Relaxed structures: amorphous Si21Ge5Se64Te10

A learned potential made each cell by melting and quenching, and DFT then relaxed it at 0 K.

A cell of the glass, with its volume free (5 Ge, 64 Se, 21 Si and 10 Te atoms), relaxed in r2SCAN+rVV10:
100
Lattice="14.735 0 0 0 14.735 0 0 0 14.735" pbc="T T T"
Si 4.94 7.859 0.266
Se 2.777 8.631 0.483
Se 12.323 13.164 0.526
Se 9.718 8.134 0.786
Se 8.658 14.391 1.008
Si 9.931 10.426 1.062
Se 3.281 13.648 1.079
Si 7.566 8.863 1.195
Se 2.465 3.637 1.511
Se 14.537 1.2 1.572
Se 5.695 1.618 1.608
Te 12.307 4.723 1.566
Te 1.386 12.144 1.774
Se 6.142 7.339 2.145
Se 11.708 11.477 2.12
Se 8.723 3.93 2.231
Se 8.095 10.717 2.412
Ge 13.051 2.576 2.805
Si 4.079 2.705 2.795
Si 1.249 2.313 2.939
Te 5 13.093 3.016
Si 6.96 2.787 3.119
Se 14.665 9.289 3.241
Se 11.34 1.082 3.384
Se 2.601 6.502 3.745
Se 0.45 13.187 3.852
Ge 9.801 2.748 4.017
Se 5.354 4.164 3.988
Se 2.891 1.308 4.137
Se 3.866 11.279 4.182
Se 10.962 9.153 4.307
Se 14.588 3.246 4.504
Si 0.946 7.779 4.621
Se 7.93 1.475 4.722
Si 13.133 8.861 4.894
Se 13.783 6.719 5.374
Se 5.692 7.8 5.505
Si 3.527 7.146 5.744
Se 6.885 11.401 5.682
Te 10.776 4.296 5.855
Te 1.91 12.064 5.904
Se 10.348 12.585 6.216
Si 11.057 10.427 6.254
Se 2.056 8.783 6.367
Se 13.276 10.27 6.705
Se 5.333 14.531 6.679
Te 13.259 0.86 7.012
Se 1.508 14.338 6.984
Si 8.55 11.527 7.211
Se 6.835 4.198 7.292
Se 3.308 5.458 7.253
Si 5.725 12.375 7.408
Te 10.808 2.136 7.507
Se 9.529 9.494 7.662
Se 5.968 7.944 7.855
Ge 3.54 0.192 8.147
Si 5.396 5.758 8.125
Se 3.884 11.34 8.075
Se 3.102 2.463 8.591
Se 12.38 14.029 8.824
Se 11.806 7.213 8.997
Se 7.443 12.407 8.984
Si 7.074 3.973 9.564
Se 1.194 1.748 9.884
Se 6.734 1.73 9.89
Se 13.262 5.549 9.862
Se 0.311 8.682 9.901
Se 9.204 4.649 10.089
Se 0.577 12.167 10.065
Se 3.836 13.797 10.226
Se 5.476 5.398 10.372
Se 11.868 10.678 10.448
Te 12.343 2.609 10.876
Si 11.322 8.472 10.884
Te 13.457 0.023 11.038
Si 14.085 10.455 10.96
Si 14.266 7.073 11.279
Se 9.081 8.416 11.346
Ge 2.692 0.742 11.459
Se 3.48 9.134 11.536
Si 6.077 1.631 12.075
Te 9.044 6.014 12.21
Ge 1.51 12.107 12.275
Se 10.149 0.002 12.581
Se 3.998 2.43 12.568
Se 1.164 6.083 12.564
Se 12.579 7.766 12.667
Se 3.676 11.172 12.669
Se 6.371 14.198 12.731
Se 13.395 3.357 13.025
Si 2.806 7.597 13.161
Se 14.597 10.64 13.187
Se 1.488 14.32 13.197
Se 7.611 2.692 13.429
Se 4.492 6.087 13.644
Si 8.189 0.485 13.67
Se 9.64 11.285 13.722
Se 6.385 9.346 14.036
Se 11.41 3.334 14.412
Si 10.242 13.385 14.398

A cell of the glass, with its volume free (5 Ge, 64 Se, 21 Si and 10 Te atoms), relaxed in r2SCAN+rVV10:
100
Lattice="14.6926 0 0 0 14.6926 0 0 0 14.6926" pbc="T T T"
Ge 2.846 6.706 0.016
Se 9.738 10.414 0.038
Si 6.305 0.723 0.301
Si 5.382 12.035 0.267
Te 0.001 1.798 0.434
Ge 6.272 5.903 0.639
Se 0.229 14.008 0.929
Se 8.412 6.812 1.014
Se 3.448 12.937 1.078
Se 0.962 7.473 1.208
Se 4.728 7.617 1.159
Si 1.811 9.587 1.182
Se 14.649 10.903 1.231
Te 11.038 4.263 1.459
Se 10.122 0.044 1.668
Se 5.526 4.072 1.957
Si 8.389 1.399 2.163
Se 6.24 11.092 2.176
Se 13.261 5.039 2.413
Se 6.346 0.452 2.567
Si 4.151 11.687 2.865
Si 13.988 13.677 3.029
Se 12.19 12.243 3.052
Te 12.018 7.19 3.156
Se 2.864 9.827 3.199
Se 2.433 1.158 3.449
Si 11.191 14.209 3.599
Se 13.022 0.897 3.794
Se 8.411 2.879 3.956
Se 13.737 8.902 3.956
Se 0.693 12.573 4.465
Se 1.864 6.702 4.722
Se 8.635 7.09 4.695
Te 6.255 6.264 4.767
Se 4.352 12.81 4.842
Si 2.403 14.02 4.833
Se 10.584 2.973 4.884
Se 9.71 14.007 5.313
Si 2.234 2.154 5.502
Si 0.038 7.757 5.639
Se 0.383 3.448 5.739
Se 5.318 8.419 5.77
Se 3.879 3.731 5.858
Si 2.006 4.993 6.228
Si 10.393 1.217 6.388
Se 13.209 6.303 6.514
Se 2.269 0.341 6.873
Se 8.916 7.309 7.038
Se 0.806 9.342 7.116
Se 12.509 0.935 7.243
Se 7.85 10.934 7.283
Ge 7.002 8.695 7.449
Se 11.686 9.912 7.53
Se 5.897 14.156 7.666
Te 8.158 3.981 7.778
Se 4.174 10.842 7.803
Se 8.769 1.465 7.951
Si 6.12 11.989 8.313
Se 2.119 5.801 8.351
Ge 14.443 5.973 8.533
Si 13.696 9.434 8.521
Se 13.65 3.82 9.057
Te 5.047 2.8 9.313
Si 11.95 0.271 9.367
Si 11.572 11.197 9.44
Se 10.473 13.204 9.486
Se 6.376 8.088 9.661
Te 4.059 9.24 9.768
Se 13.807 11.254 9.91
Si 5.594 14.32 9.945
Se 13.835 7.69 10.046
Se 8.385 4.744 10.137
Te 10.663 6.018 10.283
Se 13.973 0.071 10.433
Se 2.895 1.941 10.434
Se 3.381 14.297 10.548
Se 6.428 12.278 10.553
Se 10.972 1.895 10.66
Se 6.621 1.462 10.837
Se 10.201 9.968 10.833
Se 14.269 3.745 11.354
Si 13.051 1.818 11.598
Se 10.014 6.763 12.589
Se 2.68 7.82 12.605
Se 1.405 11.299 12.563
Ge 11.299 10.263 12.911
Se 5.872 4.916 13.196
Se 4.901 10.611 13.229
Se 13.127 8.781 13.273
Se 12.511 12.296 13.27
Te 11.323 4.638 13.458
Si 2.788 9.856 13.69
Si 14.159 10.778 13.687
Se 12.523 1.569 13.801
Se 6.82 13.471 13.9
Se 4.32 1.444 14.107
Te 7.766 8.956 14.276
Se 2.409 4.385 14.519
Si 4.576 3.641 14.598
Se 8.074 2.132 14.675

A cell of the glass, with its volume free (5 Ge, 64 Se, 21 Si and 10 Te atoms), relaxed in r2SCAN+rVV10:
100
Lattice="14.8366 0 0 0 14.8366 0 0 0 14.8366" pbc="T T T"
Te 11.565 1.342 0.111
Se 11.987 4.813 0.319
Se 5.866 10.619 0.411
Si 1.234 9.76 0.808
Se 4.329 14.356 0.979
Se 2.536 11.62 1.141
Ge 4.798 1.83 1.25
Se 0.782 5.642 1.195
Se 2.829 3.139 1.318
Si 7.75 9.681 1.364
Se 9.173 11.448 1.52
Se 5.434 5.873 1.55
Se 9.753 1.426 1.825
Si 7.495 6.8 1.794
Si 6.683 3.982 1.861
Si 13.382 9.925 1.917
Si 4.378 10.62 2.123
Se 11.58 8.535 2.163
Se 8.689 4.934 2.397
Te 1.14 0.278 2.499
Se 0.45 9.051 2.832
Se 12.581 11.849 2.846
Si 10.73 10.517 2.927
Se 3.919 8.605 3.058
Se 13.733 1.29 3.333
Se 5.761 2.471 3.335
Se 7.548 8.516 3.31
Te 10.589 0.172 3.944
Se 5.025 11.805 3.967
Te 1.179 12.915 4.117
Se 8.232 14.098 4.253
Se 1.741 3.008 4.926
Si 4.295 9.874 4.935
Se 9.858 10.565 5.04
Si 0.059 1.482 5.301
Se 9.47 6.939 5.573
Se 13.018 8.313 5.781
Se 7.899 2.809 5.888
Te 10.47 3.181 5.921
Si 7.652 0.532 6.046
Se 5.391 0.09 6.123
Si 10.784 8.74 6.07
Se 2.401 9.599 6.184
Se 0.645 14.325 6.228
Se 5.838 9.281 6.529
Se 4.187 6.076 6.788
Si 1.022 3.645 6.996
Se 13.881 2.489 7.122
Se 10.375 5.416 7.194
Si 3.921 8.291 7.309
Se 0.613 5.81 7.574
Si 12.964 9.054 7.945
Se 7.673 12.562 7.868
Se 8.734 14.681 7.949
Se 14.229 10.957 8.031
Si 5.674 13.64 8.018
Se 2.88 2.866 8.077
Se 10.724 9.33 8.271
Si 2.72 5.994 8.532
Se 4.009 12.154 8.543
Te 7.731 4.807 9.182
Se 3.09 8.071 9.44
Se 7.43 8.76 9.391
Se 13.708 7.666 9.62
Se 5.515 0.279 9.741
Se 10.014 2.741 9.953
Se 2.928 4.265 10
Se 1.791 14.64 10.167
Si 14.242 10.993 10.31
Si 3.852 13.675 10.256
Se 10.052 12.663 10.74
Se 6.313 3.425 10.808
Se 11.559 1.197 11.035
Te 8.228 6.864 10.966
Se 12.864 9.345 11.092
Se 13.478 12.978 11.131
Te 6.603 10.334 11.195
Se 1.513 10.987 11.236
Si 0.848 13.15 11.615
Ge 8.403 2.679 11.682
Si 10.225 14.51 12.078
Se 4.344 12.804 12.349
Te 8.924 11.056 12.399
Se 8.189 0.522 12.645
Se 3.798 1.733 12.635
Se 14.582 6.559 12.788
Te 10.987 5.619 12.872
Se 3.272 5.332 13.114
Se 8.754 4.545 13.238
Se 0.107 2.728 13.434
Ge 3.27 14.479 13.657
Ge 2.405 3.228 13.829
Se 0.948 13.951 13.758
Se 11.35 13.823 13.953
Si 1.608 6.562 14.11
Ge 14.17 4.79 14.336
Se 2.694 8.524 14.392
Se 14.129 10.304 14.611
Se 6.594 2.699 14.804
Se 8.361 7.942 14.83

A cell of the glass, with its volume free (5 Ge, 64 Se, 21 Si and 10 Te atoms), relaxed in r2SCAN+rVV10:
100
Lattice="14.8587 0 0 0 14.8587 0 0 0 14.8587" pbc="T T T"
Se 0.414 14.432 0.027
Se 12.473 11.883 0.243
Ge 7.003 14.568 0.233
Ge 10.718 0.555 0.316
Se 10.252 2.911 0.377
Se 3.965 9.871 0.403
Se 9.142 13.609 0.422
Si 1.068 3.11 0.704
Se 1.082 5.381 0.672
Se 6.751 1.936 1.071
Si 8.78 7.354 1.052
Se 13.577 8.01 1.117
Se 5.49 13.008 1.221
Se 3.744 7.734 1.352
Si 11.573 7.084 1.69
Te 3.815 2.1 1.986
Se 7.3 5.83 1.961
Se 12.058 0.587 2.248
Se 9.991 8.543 2.553
Te 12.947 12.987 2.562
Se 1.283 2.085 2.725
Si 14.039 6.982 3.147
Se 12.256 5.544 3.243
Se 14.438 10.369 3.243
Te 1.366 5.776 3.446
Si 6.028 13.09 3.439
Se 8.203 13.643 3.871
Se 2.23 12.748 4.022
Se 5.533 10.956 4.182
Se 13.485 8.686 4.63
Se 4.922 14.706 4.628
Se 7.718 2.231 4.764
Si 0.833 11.187 4.952
Si 7.07 0.129 5.33
Si 3.613 11.444 5.323
Se 4.392 3.715 5.533
Se 2.306 9.568 5.55
Te 14.43 14.355 5.503
Se 7.907 5.379 5.565
Se 13.377 2.928 5.997
Si 6.588 3.618 6.177
Se 4.788 7.453 6.248
Se 8.005 8.964 6.167
Se 10.535 0.812 6.259
Se 1.455 5.894 6.253
Si 3.593 5.531 6.713
Se 14.494 12.055 6.701
Si 12.752 0.857 6.794
Si 6.951 7.038 6.771
Se 10.347 11.752 6.76
Se 11.107 8.149 7.417
Se 3.871 12.423 7.372
Ge 9.609 13.898 7.507
Se 7.279 14.341 7.5
Se 14.467 8.301 7.963
Si 13.025 3.28 8.235
Si 8.984 8.516 8.189
Te 5.816 10.932 8.236
Se 6.792 3.068 8.387
Se 3.192 1.456 8.504
Se 11.046 4.378 8.594
Se 13.115 1.109 9.018
Se 3.769 5.246 8.979
Se 7.634 6.847 8.962
Si 10.483 11.466 9.026
Si 4.62 3.148 9.122
Si 12.527 8.596 9.148
Se 2.992 8.885 9.308
Se 14.446 4.601 9.417
Se 1.093 7.607 9.679
Se 8.832 10.069 9.827
Se 10.166 13.59 9.803
Se 12.469 10.773 9.894
Si 12.376 5.116 10.308
Se 5.895 12.33 10.36
Si 2.959 1.386 10.789
Se 12.197 7.315 10.995
Te 2.579 10.798 11.062
Se 4.642 2.822 11.378
Se 0.903 1.987 11.633
Se 14.362 13.015 11.773
Se 3.19 14.169 11.778
Se 11.745 3.963 12.113
Te 8.391 1.223 12.181
Te 5.136 10.769 12.226
Se 1.218 9.28 12.62
Ge 1.025 14.672 12.592
Se 6.345 14.732 12.801
Se 11.845 0.099 13.106
Se 7.347 4.864 13.138
Te 13.595 4.978 13.759
Si 13.433 13.513 13.831
Ge 8.122 2.868 14.183
Se 2.906 2.273 14.443
Se 7.371 8.393 14.44
Se 13.984 2.558 14.538
Se 4.238 6.197 14.494
Si 6.489 6.281 14.743
Te 1.613 10.677 14.698
Se 10.454 6.295 14.751

A cell of the glass, with its volume free (5 Ge, 64 Se, 21 Si and 10 Te atoms), relaxed in r2SCAN+rVV10:
100
Lattice="14.4572 0 0 0 14.4572 0 0 0 14.4572" pbc="T T T"
Si 11.927 12.753 0.153
Se 14.142 1.769 0.415
Te 2.02 8.191 0.364
Te 7.543 10.58 0.389
Te 2.375 13.321 0.429
Se 10.143 14.101 0.622
Se 12.784 5.279 1.016
Se 6.025 3.692 1.102
Si 4.752 5.63 1.246
Se 14.38 9.489 1.406
Te 3.756 9.906 1.632
Si 5.934 0.082 2.15
Se 2.833 4.653 2.147
Se 13.008 12.743 2.192
Te 14.267 2.744 2.749
Si 4.506 3.207 2.723
Se 3.931 0.983 2.806
Se 5.691 7.022 2.8
Ge 10.902 13.641 2.838
Se 5.874 12.38 2.906
Te 11.567 2.942 3.168
Se 7.715 0.828 3.399
Se 8.71 4.855 3.474
Se 9.57 11.926 3.859
Si 6.593 5.442 4.174
Se 13.304 6.944 4.214
Se 10.109 8.265 4.153
Si 7.654 13.122 4.19
Se 2.396 8.167 4.307
Se 11.092 0.835 4.526
Te 1.164 13.832 4.543
Te 1.288 10.471 4.724
Se 5.29 3.685 4.822
Si 9.192 6.38 5.12
Se 5.189 9.967 5.439
Te 0.915 6.595 5.637
Si 11.718 7.741 5.672
Se 13.784 12.69 5.655
Se 7.125 6.597 6.051
Se 7.13 13.149 6.428
Se 2.871 14.27 6.397
Se 14.167 2.217 6.507
Se 10.722 5.975 6.758
Si 6.578 10.972 6.979
Se 8.895 2.94 7.113
Se 8.292 9.507 7.21
Se 1.675 10.625 7.226
Se 12.599 9.202 7.267
Ge 3.873 9.688 7.389
Se 11.424 11.249 7.427
Ge 1.468 1.203 7.743
Se 3.858 7.329 7.864
Se 11.102 0.068 8.039
Se 5.758 1.507 8.097
Si 12.973 1.35 8.281
Si 9.605 10.62 8.728
Si 10.174 2.029 8.77
Si 7.415 2.853 8.847
Se 5.229 11 8.838
Se 2.504 3.005 8.906
Se 0.069 0.048 9.296
Se 12.065 3.163 9.326
Se 6.494 4.883 9.278
Se 0.259 7.33 9.273
Se 8.407 12.369 9.591
Si 2.511 7.29 9.712
Si 4.228 1.746 9.779
Se 3.299 14.163 10.192
Se 14.05 11.004 10.326
Se 10.412 9.307 10.395
Se 8.679 1.917 10.492
Se 6.854 8.107 10.488
Se 3.299 5.4 10.736
Se 10.259 5.822 10.696
Ge 7.887 5.981 10.867
Si 0.385 8.939 10.891
Se 2.693 9.088 11.079
Se 5.1 13.372 11.501
Si 8.438 9.367 11.584
Se 5.166 2.6 11.703
Se 14.217 4.299 11.817
Se 8.005 11.603 11.907
Si 14.282 11.682 12.519
Se 13.577 8.06 12.573
Si 10.089 4.996 12.846
Se 2.081 11.95 12.765
Se 13.095 13.611 12.826
Te 2.036 5.248 12.939
Si 4.816 0.672 12.952
Se 7.808 5.006 13.048
Se 10.921 2.918 13.179
Se 2.742 1.11 13.711
Se 8.427 8.465 13.698
Ge 13.12 3.626 13.762
Se 4.469 6.731 13.804
Si 13.425 9.954 13.864
Se 5.15 10.721 14.064
Se 11.247 10.614 14.153
Se 6.583 0.342 14.414
Se 11.019 6.472 14.382

A cell of the glass, with its volume free (5 Ge, 64 Se, 21 Si and 10 Te atoms), relaxed in r2SCAN+rVV10:
100
Lattice="14.5771 0 0 0 14.5771 0 0 0 14.5771" pbc="T T T"
Si 1.587 9.96 0.056
Si 4.264 0.355 0.274
Se 5.403 9.602 0.528
Te 9.273 12.781 0.469
Se 5.429 2.259 0.737
Se 2.677 4.653 0.729
Se 5.887 6.169 0.836
Se 8.912 2.271 1.109
Se 5.297 13.088 1.124
Se 12.058 4.497 1.155
Te 8.208 7.299 1.336
Se 2.321 0.804 1.386
Se 13.192 11.456 1.576
Si 3.443 2.762 1.749
Se 12.333 0.753 1.777
Se 11.187 8.037 1.778
Si 11.008 2.615 1.916
Se 2.27 10.189 2.219
Te 0.842 5.25 2.39
Si 11.062 5.997 2.622
Se 8.887 5.379 2.942
Ge 0.278 11.114 3.222
Te 8.659 13.718 3.18
Te 9.4 9.867 3.361
Se 3.547 2.823 4.025
Se 7.538 11.662 4.031
Se 11.153 13.118 4.001
Se 10.424 2.679 4.114
Se 2.317 6.51 4.064
Se 0.127 13.354 4.082
Se 12.256 6.019 4.592
Se 5.775 6.053 4.675
Si 3.776 4.931 4.833
Se 14.2 2.815 4.85
Se 14.526 9.499 4.925
Si 12.145 3.802 5.09
Se 10.787 11.148 5.132
Se 3.376 11.375 5.24
Se 5.811 14.255 5.99
Se 7.491 3.385 6.321
Si 1.57 10.377 6.279
Si 0.404 13.643 6.371
Se 2.198 0.431 6.626
Ge 3.778 13.247 6.646
Si 6.009 5.092 6.735
Se 10.015 8.234 6.848
Si 13.608 2.365 7.007
Se 3.847 4.402 7.07
Se 13.154 0.123 7.283
Se 11.612 3.453 7.275
Te 2.281 8.235 7.384
Te 6.156 8.706 7.431
Se 9.103 0.593 7.691
Se 0.585 11.823 7.753
Se 8.43 9.69 7.932
Se 0.596 3.561 8.183
Si 7.705 2.341 8.343
Si 6.069 14.084 8.261
Se 6.62 6.424 8.497
Se 13.238 7.174 8.561
Si 11.267 8.327 8.764
Se 11.552 10.616 8.894
Se 4.371 12.708 8.899
Se 8.135 13.357 8.866
Se 5.757 1.568 9.233
Se 2.985 9.356 9.577
Se 8.679 3.801 9.765
Si 14.303 3.347 10.277
Te 2.422 6.171 10.439
Se 14.106 1.099 10.617
Si 12.451 6.402 10.557
Se 10.358 7.331 10.6
Se 12.197 4.132 10.696
Se 0.897 9.704 10.667
Te 12.037 11.084 11.34
Se 1.233 4.305 11.745
Se 6.032 7.757 11.797
Ge 7.698 3.276 11.872
Se 5.466 4.119 11.888
Si 1.052 7.768 11.861
Se 2.837 1.841 12.133
Te 9.463 11.616 12.132
Se 5.965 11.461 12.186
Se 7.603 0.938 12.438
Se 13.548 7.082 12.485
Si 0.669 1.199 12.603
Se 4.101 14.47 12.631
Se 11.219 0.961 12.672
Si 6.623 9.484 13.144
Se 8.756 4.97 13.185
Ge 6.523 5.836 13.157
Se 2.52 11.649 13.412
Se 8.911 9.425 13.459
Se 14.514 13.87 13.661
Se 2.246 7.911 13.825
Se 14.249 2.764 13.948
Ge 9.328 0.622 14.044
Si 4.701 11.539 14.139
Si 12.942 0.907 14.17
Se 13.877 9.855 14.547
